Relaxed crystal structures

La2Rh2Au (Cmmm), relaxed in r2SCAN:
{"group": "Cmmm", "cell": {"a": 3.987, "b": 14.949, "c": 3.896}, "sites": [["La", "4i", 0, 0.137, 0], ["Rh", "4j", 0, 0.3177, 0.5], ["Au", "2c", 0.5, 0, 0.5]]}

RhAuIn3 (P3m1), relaxed in r2SCAN:
{"group": "P3m1", "cell": {"a": 4.601, "c": 5.575}, "sites": [["In", "1a", 0, 0, 0], ["In", "1c", "2/3", "1/3", 0.2962], ["In", "1b", "1/3", "2/3", 0.5901], ["Rh", "1b", "1/3", "2/3", 0.0976], ["Au", "1c", "2/3", "1/3", 0.7882]]}

RhAuSn2 (P-3m1), relaxed in r2SCAN:
{"group": "P-3m1", "cell": {"a": 4.158, "c": 5.516}, "sites": [["Rh", "1a", 0, 0, 0], ["Au", "1b", 0, 0, 0.5], ["Sn", "2d", "1/3", "2/3", 0.2219]]}

RhAuPb2 (P-3m1), relaxed in r2SCAN:
{"group": "P-3m1", "cell": {"a": 4.342, "c": 5.568}, "sites": [["Rh", "1a", 0, 0, 0], ["Au", "1b", 0, 0, 0.5], ["Pb", "2d", "1/3", "2/3", 0.2231]]}

RhAuGa3 (P3m1), relaxed in r2SCAN:
{"group": "P3m1", "cell": {"a": 4.284, "c": 5.228}, "sites": [["Ga", "1a", 0, 0, 0], ["Ga", "1c", "2/3", "1/3", 0.2655], ["Ga", "1b", "1/3", "2/3", 0.5497], ["Rh", "1b", "1/3", "2/3", 0.0656], ["Au", "1c", "2/3", "1/3", 0.7485]]}

RhAuAl3 (P3m1), relaxed in r2SCAN:
{"group": "P3m1", "cell": {"a": 4.233, "c": 5.207}, "sites": [["Al", "1a", 0, 0, 0], ["Al", "1c", "2/3", "1/3", 0.2802], ["Al", "1b", "1/3", "2/3", 0.5699], ["Rh", "1b", "1/3", "2/3", 0.0883], ["Au", "1c", "2/3", "1/3", 0.7657]]}

RhAuGe2 (P-3m1), relaxed in r2SCAN:
{"group": "P-3m1", "cell": {"a": 3.854, "c": 5.417}, "sites": [["Rh", "1a", 0, 0, 0], ["Au", "1b", 0, 0, 0.5], ["Ge", "2d", "1/3", "2/3", 0.2174]]}

RhAuSn3 (R3m), relaxed in r2SCAN:
{"group": "R3m", "cell": {"a": 4.301, "c": 20.666}, "sites": [["Rh", "3a", 0, 0, 0], ["Au", "3a", 0, 0, 0.1355], ["Sn", "3a", 0, 0, 0.3941], ["Sn", "3a", 0, 0, 0.6246], ["Sn", "3a", 0, 0, 0.8654]]}

RhAuSn3 (P3m1), relaxed in r2SCAN:
{"group": "P3m1", "cell": {"a": 4.432, "c": 6.625}, "sites": [["Sn", "1a", 0, 0, 0], ["Sn", "1c", "2/3", "1/3", 0.2959], ["Sn", "1b", "1/3", "2/3", 0.5952], ["Rh", "1b", "1/3", "2/3", 0.1899], ["Au", "1c", "2/3", "1/3", 0.7683]]}

RhAuSn3 (R3m), relaxed in r2SCAN:
{"group": "R3m", "cell": {"a": 4.402, "c": 20.253}, "sites": [["Rh", "3a", 0, 0, 0], ["Au", "3a", 0, 0, 0.1395], ["Sn", "3a", 0, 0, 0.2881], ["Sn", "3a", 0, 0, 0.7194], ["Sn", "3a", 0, 0, 0.8676]]}

RhAuBi2 (P-3m1), relaxed in r2SCAN:
{"group": "P-3m1", "cell": {"a": 4.4, "c": 5.595}, "sites": [["Rh", "1a", 0, 0, 0], ["Au", "1b", 0, 0, 0.5], ["Bi", "2d", "1/3", "2/3", 0.216]]}

RhAuSn2 (Pmma), relaxed in r2SCAN:
{"group": "Pmma", "cell": {"a": 5.577, "b": 4.106, "c": 7.279}, "sites": [["Rh", "2a", 0, 0, 0], ["Au", "2d", 0, 0.5, 0.5], ["Sn", "2e", 0.25, 0, 0.3089], ["Sn", "2f", 0.25, 0.5, 0.8576]]}

RhAuSn2 (P21/m), relaxed in r2SCAN:
{"group": "P2_1/m", "cell": {"a": 5.467, "b": 5.289, "c": 5.543, "beta": 97.68}, "sites": [["Rh", "2e", 0.0021, 0.25, 0.1916], ["Au", "2e", 0.6331, 0.25, 0.7932], ["Sn", "2e", 0.1058, 0.25, 0.6898], ["Sn", "2e", 0.5065, 0.25, 0.2764]]}

RhAuIn2 (P21), relaxed in r2SCAN:
{"group": "P2_1", "cell": {"a": 5.255, "b": 5.28, "c": 5.299, "beta": 88.81}, "sites": [["Rh", "2a", 0.1662, 0.145, 0.8774], ["Au", "2a", 0.3736, 0.8484, 0.4168], ["In", "2a", 0.8652, 0.8191, 0.6166], ["In", "2a", 0.6725, 0.147, 0.0657]]}

RhAuSn2 (C2/m), relaxed in r2SCAN:
{"group": "C2/m", "cell": {"a": 21.944, "b": 4.08, "c": 5.51, "beta": 89.89}, "sites": [["Rh", "2a", 0, 0, 0], ["Rh", "4i", 0.3395, 0, 0.5035], ["Au", "2c", 0, 0, 0.5], ["Au", "4i", 0.3234, 0, 0.0022], ["Sn", "4i", 0.1089, 0, 0.245], ["Sn", "4i", 0.2227, 0, 0.6939], ["Sn", "4i", 0.4407, 0, 0.2229]]}
